Relaxed surfaces of Pm2Zr2O7 (P21)

Miller indices refer to the conventional cell with roughly a = 6.5 Å, b = 7.5 Å, c = 6.5 Å, beta = 109.5°. A slab's termination, or an adsorbate's site, needn't be the most stable one. Unless it was free, the lattice is the bulk crystal's, which may come from another functional.

A (12-1) slab (56 O, 16 Pm and 16 Zr atoms), relaxed in r2SCAN with the first 39 atoms held:
88
Lattice="7.5579 0 0 -0.0569 13.018 0 0 0 27.0907" pbc="T T F"
O 0.218 7.478 11.33
O 2.079 10.71 11.269
O 3.916 0.997 11.502
O 1.506 4.66 11.489
O 5.861 4.366 11.551
Zr 2.021 6.623 12.013
Pm 5.541 6.679 12.025
Zr -0.011 3.28 12.107
Pm 3.632 3.371 12.06
Zr 3.761 9.794 12.104
Pm 0.118 9.719 12.174
Pm 1.96 12.923 12.213
Zr 5.48 12.93 12.156
O 6.315 1.741 12.605
O 1.672 2.191 12.698
O 7.283 12.004 12.739
O 3.642 5.648 12.822
O 5.448 8.912 12.946
O 3.926 11.643 13.099
O 2.245 8.757 13.203
O 1.243 6.446 13.887
O 7.382 3.612 14.18
O 5.886 6.385 14.343
O 4.025 3.154 14.403
O 2.11 0.041 14.625
O 5.313 0.335 14.563
O 0.109 9.691 14.575
Zr 5.828 2.299 15.087
Pm 1.791 2.354 15.098
Pm 7.382 12.065 15.133
Pm 3.926 5.395 15.248
Zr 0.011 5.47 15.178
Zr 1.729 8.606 15.23
Zr 3.74 11.974 15.181
Pm 5.767 8.599 15.286
O 2.508 10.434 15.679
O 3.533 7.68 15.813
O 5.422 10.884 15.771
O 7.449 1.324 15.896
O 1.584 2.35 8.071
O 7.31 12.11 8.075
O 5.83 2.056 8.241
O 5.264 8.994 8.411
O 3.927 11.825 8.511
O 0.194 5.316 8.588
O 2.065 8.658 8.587
O 2.969 5.798 8.711
Zr 7.544 1.087 8.831
Zr 3.749 7.621 8.972
Pm 7.371 7.742 8.997
Pm 1.714 11.021 8.981
Pm 3.863 1.07 9.148
Zr 1.707 4.087 9.103
Zr 5.745 11.054 9.053
Pm 5.794 4.227 9.217
O 5.491 6.566 9.676
O 3.598 3.343 9.794
O 7.38 9.929 9.827
O 1.633 0.207 9.889
O 6.093 0.082 10.15
O 0.089 2.877 10.089
O 3.495 7.855 11.038
O 5.091 10.807 10.981
O 5.971 4.353 16.114
O 1.668 4.611 16.087
O 0.162 7.336 16.149
O 5.071 2.125 17.017
O 3.67 12.372 17.175
O 2.198 2.077 17.421
O 0.176 11.704 17.445
O 3.939 5.409 17.646
O 1.507 9.004 17.584
O 5.899 8.701 17.899
Zr 2.143 11.124 17.914
Zr 5.568 4.056 18.12
Pm 5.509 11.082 18.103
Pm 0.167 1.037 18.24
Zr 0.024 7.502 18.169
Pm 3.509 7.781 18.174
Zr 3.825 1.19 18.44
Pm 2.009 4.282 18.372
O 6.548 5.876 18.457
O 7.357 3.239 18.718
O 3.565 10.092 18.866
O 5.58 0.194 18.997
O 1.699 6.623 18.967
O 2.083 12.9 19.064
O 4.005 3.097 19.238

A (100) slab (56 O, 16 Pm and 16 Zr atoms), relaxed in r2SCAN with the first 36 atoms held:
88
Lattice="7.5418 0 0 0 13.0604 0 0 0 27.7606" pbc="T T F"
Zr 1.876 2.128 11.959
Zr 5.647 2.12 11.979
Pm 3.745 5.191 11.966
Pm 7.516 5.586 11.972
Zr 5.647 8.65 11.979
Zr 1.876 8.658 11.959
Pm 3.745 11.721 11.966
Pm 7.516 12.117 11.972
O 2.026 0.147 12.608
O 5.471 0.156 12.646
O 2.026 6.677 12.608
O 5.471 6.686 12.646
O 3.765 2.779 12.656
O 3.765 9.31 12.656
O 6.133 2.655 13.88
O 6.133 9.185 13.88
O 1.58 2.448 14.055
O 1.58 8.978 14.055
O 3.692 5.141 14.269
O 3.692 11.672 14.269
O 0.078 5.14 14.401
O 0.078 11.67 14.401
Zr 3.787 3.17 14.848
Zr 3.787 9.7 14.848
Pm 1.862 0.086 14.977
Pm 1.862 6.617 14.977
Pm 5.633 6.285 15.101
Pm 5.633 12.815 15.101
Zr 0.016 3.201 15.23
Zr 0.016 9.731 15.23
O 3.848 1.231 15.677
O 3.848 7.761 15.677
O 7.463 1.23 15.809
O 7.463 7.76 15.809
O 5.351 3.923 16.023
O 5.351 10.453 16.023
O 5.645 0.259 7.869
O 1.865 6.726 7.991
O 3.682 9.483 7.978
O 3.653 2.984 8.105
O 1.808 0.257 8.156
O 0.093 2.916 8.415
O 0.048 9.398 8.362
Zr 3.729 0.994 8.698
Zr 3.648 7.643 8.74
Pm 1.887 4.353 8.818
Zr 7.221 0.941 8.879
Pm 1.845 11.074 8.852
Pm 5.632 3.99 9.045
Pm 5.606 10.633 8.969
Zr 0.423 7.627 9.147
O 3.918 5.623 9.521
O 7.309 5.733 9.484
O 3.814 11.997 9.607
O 7.414 12.086 9.634
O 5.472 1.816 9.867
O 5.256 8.263 9.874
O 2.27 8.187 10.032
O 2.898 1.562 10.406
O 1.69 4.135 11.177
O 0.024 1.439 11.268
O 5.818 4.107 11.343
O 0.024 7.963 11.294
O 1.684 10.591 11.257
O 5.809 10.589 11.299
O 2.316 3.775 16.112
O 2.323 10.278 16.181
O 0.005 9.977 17.256
O 1.819 12.827 17.311
O 0.002 3.72 17.422
O 5.709 12.827 17.383
O 1.701 6.239 17.507
O 5.857 6.209 17.586
Zr 1.98 4.171 17.977
Zr 5.56 4.159 17.979
Pm 3.752 0.741 18.11
Pm 3.756 7.422 18.113
Pm 7.536 7.817 18.062
Zr 1.825 10.831 18.106
Zr 5.779 10.855 18.122
Pm 0.002 0.96 18.15
O 2.032 2.305 18.735
O 5.488 2.303 18.706
O 3.772 4.907 18.69
O 5.471 8.898 18.694
O 3.772 11.475 18.702
O 2.047 8.877 18.763
O 7.53 11.709 19.03

A (010) slab (28 O, 8 Pm and 8 Zr atoms), relaxed in r2SCAN with the first 19 atoms held:
44
Lattice="6.4972 0 0 2.1344 6.1715 0 0 0 29.0607" pbc="T T F"
O 0.864 0.395 11.594
Pm 7.497 2.9 11.614
O 3.16 2.1 11.667
O 4.517 0.122 12.998
O 2.093 4.095 13.334
Zr 6.489 0.007 13.484
Pm 4.312 3.263 13.498
O 6.501 2.081 13.659
O 4.212 5.796 13.779
O 3.285 2.056 15.282
Zr 5.568 6.124 15.343
Pm 1.135 3.272 15.385
O 5.472 4.071 15.438
O 7.768 5.776 15.365
O 4.115 6.049 16.769
O 6.539 2.077 17.104
Pm 4.32 2.909 17.269
Zr 2.143 6.165 17.254
O 2.131 4.091 17.43
O 5.561 4.187 7.796
O 7.839 5.762 7.806
O 3.073 1.859 7.88
Pm 1.197 3.349 7.91
Zr 5.822 6.15 8.283
O 6.595 2.088 9.431
O 4.239 5.713 9.511
Zr 0.108 0.02 9.649
Pm 4.346 3.174 9.651
O 2.104 4.081 9.818
O 4.549 0.315 10.097
O 5.394 4.094 11.498
Zr 3.021 0.047 11.725
O 4.337 0.519 17.238
Zr 3.243 0.024 18.964
O 1.176 0.621 18.997
O 5.382 4.083 18.965
O 3.387 2.097 19.335
Pm 1.115 3.127 19.308
O 7.455 5.753 19.38
Zr 0.34 0.001 20.703
Pm 4.432 3.381 20.922
O 4.539 5.72 20.945
O 6.269 1.898 21.131
O 2.279 4.146 21.1
